Relaxed structures from a DFT study of HMe-amd adsorbed on Si-terminated NiSi2(111)

They can include metastable forms and reference structures, such as a clean host or a free molecule. Learned potentials proposed many of the starting structures, and made any amorphous part.

A slab (C4H10N2Ni36Si72), relaxed in rev-vdW-DF2 with the first 54 atoms held:
124
Lattice="11.5344 0 0 -5.7672 9.9891 0 0 0 30" pbc="T T F"
Si 0 2.22 6
Si 3.845 2.22 6
Si 7.69 2.22 6
Si -1.922 5.55 6
Si 1.922 5.55 6
Si 5.767 5.55 6
Si -3.845 8.879 6
Si 0 8.879 6
Si 3.845 8.879 6
Ni 1.922 1.11 6.785
Ni 5.767 1.11 6.785
Ni 9.612 1.11 6.785
Ni 0 4.44 6.785
Ni 3.845 4.44 6.785
Ni 7.69 4.44 6.785
Ni -1.922 7.769 6.785
Ni 1.922 7.769 6.785
Ni 5.767 7.769 6.785
Si 0 0 7.57
Si 3.845 0 7.57
Si 7.69 0 7.57
Si -1.922 3.33 7.57
Si 1.922 3.33 7.57
Si 5.767 3.33 7.57
Si -3.845 6.659 7.57
Si 0 6.659 7.57
Si 3.845 6.659 7.57
Si 1.922 1.11 9.139
Si 5.767 1.11 9.139
Si 9.612 1.11 9.139
Si 0 4.44 9.139
Si 3.845 4.44 9.139
Si 7.69 4.44 9.139
Si -1.922 7.769 9.139
Si 1.922 7.769 9.139
Si 5.767 7.769 9.139
Ni 0 0 9.924
Ni 3.845 0 9.924
Ni 7.69 0 9.924
Ni -1.922 3.33 9.924
Ni 1.922 3.33 9.924
Ni 5.767 3.33 9.924
Ni -3.845 6.659 9.924
Ni 0 6.659 9.924
Ni 3.845 6.659 9.924
Si 0 2.22 10.709
Si 3.845 2.22 10.709
Si 7.69 2.22 10.709
Si -1.922 5.55 10.709
Si 1.922 5.55 10.709
Si 5.767 5.55 10.709
Si -3.845 8.879 10.709
Si 0 8.879 10.709
Si 3.845 8.879 10.709
Si -1.89 3.308 12.274
Si 1.957 3.309 12.272
Si 5.801 3.309 12.273
Si -3.812 6.642 12.274
Si 0.033 6.642 12.272
Si 3.878 6.642 12.271
Si -5.734 9.968 12.271
Si -1.89 9.969 12.272
Si 1.954 9.97 12.276
Ni 0.037 2.196 13.064
Ni 3.882 2.196 13.067
Ni 7.724 2.199 13.065
Ni -1.886 5.529 13.059
Ni 1.958 5.53 13.063
Ni 5.802 5.531 13.06
Ni -3.81 8.861 13.065
Ni 0.032 8.858 13.063
Ni 3.882 8.858 13.062
Si 0.038 4.415 13.838
Si 3.883 4.417 13.842
Si 7.726 4.417 13.845
Si -1.887 7.749 13.845
Si 5.805 7.75 13.848
Si 1.962 1.086 13.854
Si 5.81 1.084 13.861
Si 9.647 1.084 13.852
Si 1.961 7.754 13.851
Si 0.051 2.176 15.44
Si 3.908 2.177 15.446
Si -1.869 5.514 15.432
Si 1.976 5.533 15.436
Si 5.819 5.515 15.434
Si -3.792 8.855 15.447
Si 7.742 2.193 15.458
Si 0.038 8.842 15.454
Si 3.912 8.844 15.454
Ni 0.059 4.406 16.141
Ni 3.895 4.407 16.147
Ni 1.979 1.077 16.166
Ni 5.835 1.067 16.169
Ni 9.656 1.072 16.151
Ni 7.742 4.411 16.153
Ni -1.88 7.733 16.152
Ni 5.83 7.735 16.155
Ni 1.976 7.755 16.158
Si -1.858 3.299 16.868
Si 1.976 3.298 16.858
Si 5.81 3.297 16.88
Si -3.793 6.625 16.869
Si 0.041 6.625 16.868
Si 3.909 6.628 16.872
Si -5.725 9.961 16.909
Si -1.859 9.956 16.907
Si 1.977 9.946 16.986
H 1.638 7.696 18.51
H 7.587 2.174 18.57
N 7.847 0.114 18.872
C 7.94 1.496 19.358
N 1.98 7.87 19.474
H 8.974 1.779 19.61
H 1.976 5.816 19.643
C 2.273 9.131 19.772
H 7.286 1.648 20.23
C 2.298 6.678 20.242
H 3.379 6.581 20.424
H 9.493 0.069 21.043
C 2.814 9.45 21.133
H 1.757 6.658 21.199
H 7.852 0.049 21.71
H 3.047 8.542 21.696

A slab (C4H10N2Ni36Si72), relaxed in rev-vdW-DF2 with the first 54 atoms held:
124
Lattice="11.5344 0 0 -5.7672 9.9891 0 0 0 30" pbc="T T F"
Si 0 2.22 6
Si 3.845 2.22 6
Si 7.69 2.22 6
Si -1.922 5.55 6
Si 1.922 5.55 6
Si 5.767 5.55 6
Si -3.845 8.879 6
Si 0 8.879 6
Si 3.845 8.879 6
Ni 1.922 1.11 6.785
Ni 5.767 1.11 6.785
Ni 9.612 1.11 6.785
Ni 0 4.44 6.785
Ni 3.845 4.44 6.785
Ni 7.69 4.44 6.785
Ni -1.922 7.769 6.785
Ni 1.922 7.769 6.785
Ni 5.767 7.769 6.785
Si 0 0 7.57
Si 3.845 0 7.57
Si 7.69 0 7.57
Si -1.922 3.33 7.57
Si 1.922 3.33 7.57
Si 5.767 3.33 7.57
Si -3.845 6.659 7.57
Si 0 6.659 7.57
Si 3.845 6.659 7.57
Si 1.922 1.11 9.139
Si 5.767 1.11 9.139
Si 9.612 1.11 9.139
Si 0 4.44 9.139
Si 3.845 4.44 9.139
Si 7.69 4.44 9.139
Si -1.922 7.769 9.139
Si 1.922 7.769 9.139
Si 5.767 7.769 9.139
Ni 0 0 9.924
Ni 3.845 0 9.924
Ni 7.69 0 9.924
Ni -1.922 3.33 9.924
Ni 1.922 3.33 9.924
Ni 5.767 3.33 9.924
Ni -3.845 6.659 9.924
Ni 0 6.659 9.924
Ni 3.845 6.659 9.924
Si 0 2.22 10.709
Si 3.845 2.22 10.709
Si 7.69 2.22 10.709
Si -1.922 5.55 10.709
Si 1.922 5.55 10.709
Si 5.767 5.55 10.709
Si -3.845 8.879 10.709
Si 0 8.879 10.709
Si 3.845 8.879 10.709
Si -1.889 3.313 12.272
Si 1.956 3.313 12.271
Si 5.8 3.313 12.274
Si -3.812 6.639 12.272
Si 0.032 6.64 12.276
Si 3.878 6.638 12.271
Si -5.733 9.969 12.272
Si -1.889 9.969 12.273
Si 1.955 9.967 12.274
Ni 0.036 2.201 13.063
Ni 3.879 2.201 13.06
Ni 7.726 2.199 13.058
Ni -1.89 5.529 13.063
Ni 1.96 5.528 13.062
Ni 5.801 5.531 13.065
Ni -3.808 8.856 13.067
Ni 0.035 8.858 13.065
Ni 3.882 8.855 13.064
Si 1.961 1.087 13.842
Si 5.804 1.087 13.845
Si 9.65 1.086 13.837
Si 3.883 4.42 13.848
Si 7.724 4.419 13.845
Si 0.038 4.424 13.851
Si -1.879 7.744 13.861
Si 1.957 7.744 13.852
Si 5.806 7.746 13.854
Si 0.054 2.204 15.436
Si 3.897 2.186 15.434
Si 7.742 2.184 15.432
Si 5.819 5.526 15.447
Si -3.782 8.837 15.446
Si 3.895 8.836 15.44
Si -1.885 5.513 15.454
Si 1.989 5.515 15.454
Si 0.053 8.853 15.458
Ni 1.973 1.077 16.147
Ni 9.671 1.076 16.141
Ni 5.819 1.082 16.153
Ni 0.053 4.426 16.158
Ni 3.908 4.406 16.155
Ni 7.732 4.404 16.151
Ni -1.854 7.727 16.169
Ni 1.967 7.732 16.151
Ni 5.824 7.736 16.166
Si -1.882 3.295 16.867
Si 1.986 3.299 16.873
Si 5.819 3.296 16.869
Si -3.782 6.626 16.908
Si 3.887 6.632 16.909
Si -5.714 9.957 16.858
Si -1.88 9.957 16.88
Si 1.987 9.959 16.867
Si 0.055 6.618 16.985
H -0.286 4.369 18.505
H -0.096 8.836 18.567
N 0.155 6.776 18.871
C 0.25 8.158 19.357
N 0.05 4.543 19.471
H 0.041 2.489 19.641
H 1.284 8.437 19.614
C 0.341 5.803 19.773
C 0.357 3.35 20.243
H -0.408 8.312 20.226
H 1.436 3.252 20.438
C 0.87 6.122 21.138
H 1.783 6.729 21.056
H -0.196 3.33 21.194
H 1.099 5.213 21.702
H 0.137 6.71 21.709

A slab (C4H10N2Ni36Si72), relaxed in rev-vdW-DF2 with the first 54 atoms held:
124
Lattice="11.5344 0 0 -5.7672 9.9891 0 0 0 30" pbc="T T F"
Si 0 2.22 6
Si 3.845 2.22 6
Si 7.69 2.22 6
Si -1.922 5.55 6
Si 1.922 5.55 6
Si 5.767 5.55 6
Si -3.845 8.879 6
Si 0 8.879 6
Si 3.845 8.879 6
Ni 1.922 1.11 6.785
Ni 5.767 1.11 6.785
Ni 9.612 1.11 6.785
Ni 0 4.44 6.785
Ni 3.845 4.44 6.785
Ni 7.69 4.44 6.785
Ni -1.922 7.769 6.785
Ni 1.922 7.769 6.785
Ni 5.767 7.769 6.785
Si 0 0 7.57
Si 3.845 0 7.57
Si 7.69 0 7.57
Si -1.922 3.33 7.57
Si 1.922 3.33 7.57
Si 5.767 3.33 7.57
Si -3.845 6.659 7.57
Si 0 6.659 7.57
Si 3.845 6.659 7.57
Si 1.922 1.11 9.139
Si 5.767 1.11 9.139
Si 9.612 1.11 9.139
Si 0 4.44 9.139
Si 3.845 4.44 9.139
Si 7.69 4.44 9.139
Si -1.922 7.769 9.139
Si 1.922 7.769 9.139
Si 5.767 7.769 9.139
Ni 0 0 9.924
Ni 3.845 0 9.924
Ni 7.69 0 9.924
Ni -1.922 3.33 9.924
Ni 1.922 3.33 9.924
Ni 5.767 3.33 9.924
Ni -3.845 6.659 9.924
Ni 0 6.659 9.924
Ni 3.845 6.659 9.924
Si 0 2.22 10.709
Si 3.845 2.22 10.709
Si 7.69 2.22 10.709
Si -1.922 5.55 10.709
Si 1.922 5.55 10.709
Si 5.767 5.55 10.709
Si -3.845 8.879 10.709
Si 0 8.879 10.709
Si 3.845 8.879 10.709
Si -1.888 3.31 12.275
Si 1.956 3.309 12.272
Si 5.8 3.309 12.271
Si -3.811 6.64 12.273
Si 0.033 6.638 12.273
Si 3.875 6.637 12.274
Si -5.731 9.973 12.271
Si -1.888 9.972 12.273
Si 1.958 9.972 12.272
Ni 0.039 2.2 13.063
Ni 3.881 2.2 13.067
Ni 7.724 2.199 13.062
Ni -1.886 5.529 13.061
Ni 1.953 5.523 13.073
Ni 5.802 5.526 13.064
Ni -3.808 8.86 13.06
Ni 0.039 8.86 13.059
Ni 3.884 8.86 13.059
Si 1.961 1.09 13.849
Si 5.805 1.091 13.848
Si 9.652 1.094 13.846
Si 7.731 4.414 13.85
Si -1.883 7.748 13.84
Si 1.964 7.748 13.834
Si 5.808 7.746 13.842
Si 0.031 4.411 13.87
Si 3.883 4.415 13.854
Si -1.867 5.528 15.446
Si 1.964 5.502 15.449
Si 5.823 5.506 15.439
Si -3.791 8.85 15.435
Si 0.061 8.851 15.432
Si 3.908 8.861 15.432
Si 0.07 2.184 15.457
Si 3.903 2.195 15.451
Si 7.736 2.188 15.457
Ni 9.671 1.091 16.144
Ni -1.862 7.745 16.146
Ni 1.991 7.737 16.136
Ni 5.822 7.736 16.148
Ni 1.987 1.077 16.157
Ni 5.82 1.078 16.159
Ni 0.031 4.398 16.186
Ni 3.896 4.406 16.167
Ni 7.755 4.407 16.151
Si 1.965 3.297 16.912
Si 5.832 3.303 16.91
Si -3.797 6.625 16.857
Si 0.08 6.641 16.856
Si 3.903 6.629 16.856
Si -5.709 9.958 16.884
Si -1.867 9.957 16.871
Si 1.978 9.954 16.865
Si -1.881 3.276 16.991
H -1.369 5.558 18.429
H 9.879 1.149 18.888
N 9.46 3.198 18.883
N -1.964 5.478 19.272
H -1.696 7.517 19.446
C 9.342 1.873 19.511
H 8.292 1.541 19.574
C -2.303 4.255 19.669
C -2.152 6.708 20.029
H -3.22 6.944 20.152
H 9.793 1.874 20.514
H 7.814 3.295 20.961
C 8.559 4.098 21
H -1.665 6.656 21.014
H 8.058 5.027 21.295
H 9.291 3.845 21.784
